Relaxed surfaces of HgLa4N30Y26 (Pmmm)

Miller indices refer to the conventional cell with roughly a = 3.5 Å, b = 7.0 Å, c = 40.4 Å. A slab's termination, or an adsorbate's site, needn't be the most stable one. Unless it was free, the lattice is the bulk crystal's, which may come from another functional.

A (001) slab (2 Hg, 8 La, 60 N and 52 Y atoms), relaxed in r2SCAN:
122
Lattice="6.9605 0 0 0 6.9603 0 0 0 55.9962" pbc="T T F"
Hg 0 0 7.93
La 1.742 1.742 10.762
La 5.219 1.742 10.762
La 1.742 5.219 10.762
La 5.219 5.219 10.762
N 0 0 11.05
N 3.48 0 11.031
N 0 3.48 11.032
N 3.48 3.48 11.031
N 1.741 1.741 13.338
N 5.219 1.741 13.338
N 1.741 5.219 13.338
N 5.219 5.219 13.338
Y 0 0 13.363
Y 3.48 0 13.359
Y 0 3.48 13.36
Y 3.48 3.48 13.359
N 0 0 15.804
N 3.48 0 15.802
Y 1.74 1.74 15.795
Y 5.22 1.74 15.795
N 0 3.48 15.802
N 3.48 3.48 15.804
Y 1.74 5.22 15.795
Y 5.22 5.22 15.795
Y 0 0 18.234
Y 3.48 0 18.234
N 1.74 1.74 18.232
N 5.22 1.74 18.232
Y 0 3.48 18.234
Y 3.48 3.48 18.234
N 1.74 5.22 18.232
N 5.22 5.22 18.232
N 0 0 20.676
N 3.48 0 20.675
Y 1.74 1.74 20.675
Y 5.22 1.74 20.675
N 0 3.48 20.675
N 3.48 3.48 20.676
Y 1.74 5.22 20.675
Y 5.22 5.22 20.675
Y 0 0 23.116
Y 3.48 0 23.116
N 1.74 1.74 23.116
N 5.22 1.74 23.116
Y 0 3.48 23.116
Y 3.48 3.48 23.116
N 1.74 5.22 23.116
N 5.22 5.22 23.116
N 0 0 25.557
N 3.48 0 25.557
Y 1.74 1.74 25.557
Y 5.22 1.74 25.557
N 0 3.48 25.557
N 3.48 3.48 25.557
Y 1.74 5.22 25.557
Y 5.22 5.22 25.557
Y 0 0 27.998
Y 3.48 0 27.998
N 1.74 1.74 27.998
N 5.22 1.74 27.998
Y 0 3.48 27.998
Y 3.48 3.48 27.998
N 1.74 5.22 27.998
N 5.22 5.22 27.998
N 0 0 30.439
N 3.48 0 30.439
Y 1.74 1.74 30.439
Y 5.22 1.74 30.439
N 0 3.48 30.439
N 3.48 3.48 30.439
Y 1.74 5.22 30.439
Y 5.22 5.22 30.439
Y 0 0 32.88
Y 3.48 0 32.88
N 1.74 1.74 32.88
N 5.22 1.74 32.88
Y 0 3.48 32.88
Y 3.48 3.48 32.88
N 1.74 5.22 32.88
N 5.22 5.22 32.88
N 0 0 35.321
N 3.48 0 35.32
Y 1.74 1.74 35.321
Y 5.22 1.74 35.321
N 0 3.48 35.32
N 3.48 3.48 35.321
Y 1.74 5.22 35.321
Y 5.22 5.22 35.321
Y 0 0 37.762
Y 3.48 0 37.762
N 1.74 1.74 37.764
N 5.22 1.74 37.764
Y 0 3.48 37.762
Y 3.48 3.48 37.762
N 1.74 5.22 37.764
N 5.22 5.22 37.764
N 0 0 40.194
N 3.48 0 40.192
Y 1.74 1.74 40.201
Y 5.22 1.74 40.201
N 0 3.48 40.192
N 3.48 3.48 40.194
Y 1.74 5.22 40.201
Y 5.22 5.22 40.201
Y 0 0 42.636
Y 3.48 0 42.637
Y 0 3.48 42.633
Y 3.48 3.48 42.637
N 1.741 1.739 42.658
N 5.219 1.739 42.658
N 1.741 5.221 42.658
N 5.219 5.221 42.658
N 0 3.48 44.946
N 0 0 44.965
N 3.48 0 44.965
N 3.48 3.48 44.965
La 1.742 1.738 45.234
La 5.219 1.738 45.234
La 1.742 5.222 45.234
La 5.219 5.222 45.234
Hg 0 3.48 48.066

A (120) slab (5 Hg, 20 La, 150 N and 130 Y atoms), relaxed in r2SCAN:
305
Lattice="9.8435 0 0 0 40.3562 0 0 0 25.4928" pbc="T T F"
La 2.458 3.364 7.551
La 7.387 3.367 7.565
La 2.458 36.992 7.551
La 7.387 36.989 7.565
N 4.923 3.467 7.821
N 9.841 3.469 7.83
N 4.923 36.889 7.821
N 9.841 36.888 7.83
N 2.461 5.71 7.881
N 7.382 5.705 7.885
Y 0.001 5.76 7.931
Y 4.921 5.758 7.93
Y 2.461 8.127 7.928
Y 7.383 8.127 7.928
Y 0 10.515 7.926
Y 4.922 10.515 7.926
Y 2.461 12.924 7.914
Y 7.383 12.924 7.914
Y 0 15.34 7.908
Y 4.922 15.34 7.908
N 0 17.762 7.949
Y 2.461 17.759 7.905
N 4.922 17.762 7.949
Y 7.383 17.759 7.905
Y 0 20.178 7.904
N 2.461 20.178 7.948
Y 4.922 20.178 7.904
N 7.383 20.178 7.949
N 0 22.594 7.949
Y 2.461 22.597 7.905
N 4.922 22.594 7.949
Y 7.383 22.597 7.905
Y 0 25.016 7.908
Y 4.922 25.016 7.908
Y 2.461 27.432 7.914
Y 7.383 27.432 7.914
Y 0 29.841 7.926
Y 4.922 29.842 7.926
Y 2.461 32.229 7.928
Y 7.383 32.229 7.928
Y 0.001 34.596 7.931
N 2.461 34.646 7.881
Y 4.921 34.598 7.93
N 7.382 34.651 7.885
N 4.923 8.135 7.968
N 9.842 8.139 7.969
N 2.461 10.517 7.964
N 7.382 10.517 7.964
N 0 12.934 7.957
N 4.922 12.934 7.957
N 2.461 15.345 7.952
N 7.383 15.345 7.952
N 2.461 25.011 7.952
N 7.383 25.011 7.952
N 0 27.422 7.957
N 4.922 27.423 7.957
N 2.461 29.84 7.964
N 7.382 29.84 7.964
N 4.923 32.221 7.968
N 9.842 32.217 7.969
Hg 3.949 0 8.067
La 0.006 2.943 10.13
La 4.914 2.936 10.133
N 2.46 3.273 10.074
N 7.383 3.263 10.106
N 2.46 37.083 10.074
N 7.383 37.093 10.106
La 0.006 37.414 10.13
La 4.914 37.421 10.133
N 0.002 5.644 10.259
Y 2.463 5.587 10.294
N 4.92 5.643 10.259
Y 7.382 5.588 10.292
Y 0.001 8.058 10.327
N 2.461 8.069 10.285
Y 4.922 8.057 10.327
N 7.383 8.068 10.286
N 0 10.504 10.29
Y 2.461 10.494 10.315
N 4.922 10.503 10.29
Y 7.383 10.494 10.315
Y 0 12.919 10.304
N 2.461 12.921 10.283
Y 4.922 12.919 10.304
N 7.383 12.921 10.283
N 0 15.343 10.279
Y 2.461 15.34 10.297
N 4.922 15.343 10.279
Y 7.383 15.34 10.297
Y 0 17.759 10.294
N 2.461 17.76 10.276
Y 4.922 17.759 10.294
N 7.383 17.76 10.276
N 0 20.178 10.275
Y 2.461 20.178 10.293
N 4.922 20.178 10.275
Y 7.383 20.178 10.293
Y 0 22.597 10.294
N 2.461 22.596 10.276
Y 4.922 22.597 10.294
N 7.383 22.596 10.276
N 0 25.013 10.279
Y 2.461 25.016 10.297
N 4.922 25.013 10.279
Y 7.383 25.016 10.297
Y 0 27.437 10.304
N 2.461 27.435 10.283
Y 4.922 27.437 10.304
N 7.383 27.435 10.283
N 0 29.852 10.29
Y 2.461 29.862 10.315
N 4.922 29.853 10.29
Y 7.383 29.862 10.315
Y 0.001 32.298 10.327
N 2.461 32.287 10.285
Y 4.922 32.299 10.327
N 7.383 32.288 10.286
N 0.002 34.712 10.259
N 4.92 34.714 10.259
Y 2.463 34.769 10.294
Y 7.382 34.769 10.292
Hg 2.721 0 10.951
Hg 0 0 12.746
La 7.385 2.976 12.726
N 0 3.287 12.746
N 4.922 3.264 12.746
Y 4.922 5.548 12.746
Y 0 5.553 12.746
N 2.463 5.559 12.748
N 7.381 5.559 12.745
Y 2.461 8.03 12.746
Y 7.383 8.03 12.747
N 0 8.071 12.746
N 4.922 8.067 12.746
Y 0 10.483 12.746
N 2.462 10.484 12.746
Y 4.922 10.483 12.746
N 7.382 10.484 12.746
N 0 12.923 12.746
Y 2.461 12.916 12.746
N 4.922 12.922 12.746
Y 7.383 12.916 12.746
Y 0 15.339 12.746
N 2.461 15.34 12.746
Y 4.922 15.339 12.746
N 7.383 15.34 12.746
N 0 17.761 12.746
Y 2.461 17.759 12.746
N 4.922 17.761 12.746
Y 7.383 17.759 12.746
Y 0 20.178 12.746
N 2.461 20.178 12.746
Y 4.922 20.178 12.746
N 7.383 20.178 12.746
N 0 22.595 12.746
Y 2.461 22.597 12.746
N 4.922 22.596 12.746
Y 7.383 22.597 12.746
Y 0 25.017 12.746
N 2.461 25.016 12.746
Y 4.922 25.017 12.746
N 7.383 25.016 12.746
N 0 27.434 12.746
Y 2.461 27.44 12.746
N 4.922 27.435 12.746
Y 7.383 27.44 12.746
Y 0 29.873 12.746
N 2.462 29.872 12.746
Y 4.922 29.873 12.746
N 7.382 29.872 12.746
N 0 32.285 12.746
Y 2.461 32.326 12.746
N 4.922 32.289 12.746
Y 7.383 32.326 12.747
Y 0 34.803 12.746
N 2.463 34.797 12.748
Y 4.922 34.809 12.746
N 7.381 34.797 12.745
N 0 37.069 12.746
N 4.922 37.092 12.746
La 7.385 37.38 12.726
La 2.46 2.976 12.767
La 2.46 37.38 12.767
Hg 7.123 0 14.542
Y 2.462 5.588 15.201
N 4.924 5.643 15.233
Y 7.381 5.587 15.199
N 9.842 5.644 15.234
Y 0 8.058 15.166
N 2.461 8.068 15.207
Y 4.922 8.057 15.166
N 7.383 8.069 15.208
N 0 10.504 15.202
Y 2.461 10.494 15.178
N 4.922 10.503 15.202
Y 7.383 10.494 15.178
Y 0 12.919 15.189
N 2.461 12.921 15.21
Y 4.922 12.919 15.189
N 7.383 12.921 15.21
N 0 15.343 15.214
Y 2.461 15.34 15.196
N 4.922 15.343 15.214
Y 7.383 15.34 15.196
Y 0 17.759 15.199
N 2.461 17.76 15.217
Y 4.922 17.759 15.199
N 7.383 17.76 15.217
N 0 20.178 15.218
Y 2.461 20.178 15.199
N 4.922 20.178 15.218
Y 7.383 20.178 15.199
Y 0 22.597 15.199
N 2.461 22.596 15.217
Y 4.922 22.597 15.199
N 7.383 22.596 15.217
N 0 25.013 15.214
Y 2.461 25.016 15.196
N 4.922 25.013 15.214
Y 7.383 25.016 15.196
Y 0 27.437 15.189
N 2.461 27.435 15.21
Y 4.922 27.437 15.189
N 7.383 27.435 15.21
N 0 29.852 15.202
Y 2.461 29.862 15.178
N 4.922 29.853 15.202
Y 7.383 29.862 15.178
Y 0 32.298 15.166
N 2.461 32.288 15.207
Y 4.922 32.299 15.166
N 7.383 32.287 15.208
N 4.924 34.714 15.233
N 9.842 34.712 15.234
Y 2.462 34.769 15.201
Y 7.381 34.769 15.199
La 4.93 2.936 15.36
La 9.838 2.943 15.363
N 2.461 3.263 15.387
N 7.384 3.273 15.418
N 2.461 37.093 15.387
N 7.384 37.083 15.418
La 4.93 37.421 15.36
La 9.838 37.414 15.363
Hg 5.896 0 17.425
N 0.002 8.139 17.524
N 4.921 8.135 17.525
N 2.462 10.517 17.529
N 7.383 10.517 17.529
N 0.001 12.934 17.535
N 4.922 12.934 17.535
N 2.462 15.345 17.54
N 7.383 15.345 17.54
N 0 17.762 17.544
N 4.922 17.762 17.544
N 2.461 20.178 17.544
N 7.383 20.178 17.544
N 0 22.594 17.544
N 4.922 22.594 17.544
N 2.462 25.011 17.54
N 7.383 25.011 17.54
N 0.001 27.422 17.535
N 4.922 27.423 17.535
N 2.462 29.84 17.529
N 7.383 29.84 17.529
N 0.002 32.217 17.524
N 4.921 32.221 17.525
N 2.462 5.705 17.608
N 7.383 5.71 17.612
Y -0.001 5.76 17.562
Y 4.923 5.758 17.563
Y 2.461 8.127 17.565
Y 7.383 8.127 17.565
Y 0.001 10.515 17.567
Y 4.922 10.515 17.567
Y 2.461 12.924 17.578
Y 7.383 12.924 17.578
Y 0 15.34 17.585
Y 4.922 15.34 17.585
Y 2.461 17.759 17.588
Y 7.383 17.759 17.588
Y 0 20.178 17.589
Y 4.922 20.178 17.589
Y 2.461 22.597 17.588
Y 7.383 22.597 17.588
Y 0 25.016 17.585
Y 4.922 25.016 17.585
Y 2.461 27.432 17.578
Y 7.383 27.432 17.578
Y 0.001 29.841 17.567
Y 4.922 29.842 17.567
Y 2.461 32.229 17.565
Y 7.383 32.229 17.565
Y -0.001 34.596 17.562
Y 4.923 34.598 17.563
N 7.383 34.646 17.612
N 2.462 34.651 17.608
N 0.003 3.469 17.663
N 4.921 3.467 17.672
N 0.003 36.888 17.663
N 4.921 36.889 17.672
La 2.457 3.367 17.928
La 7.386 3.364 17.942
La 2.457 36.989 17.928
La 7.386 36.992 17.942
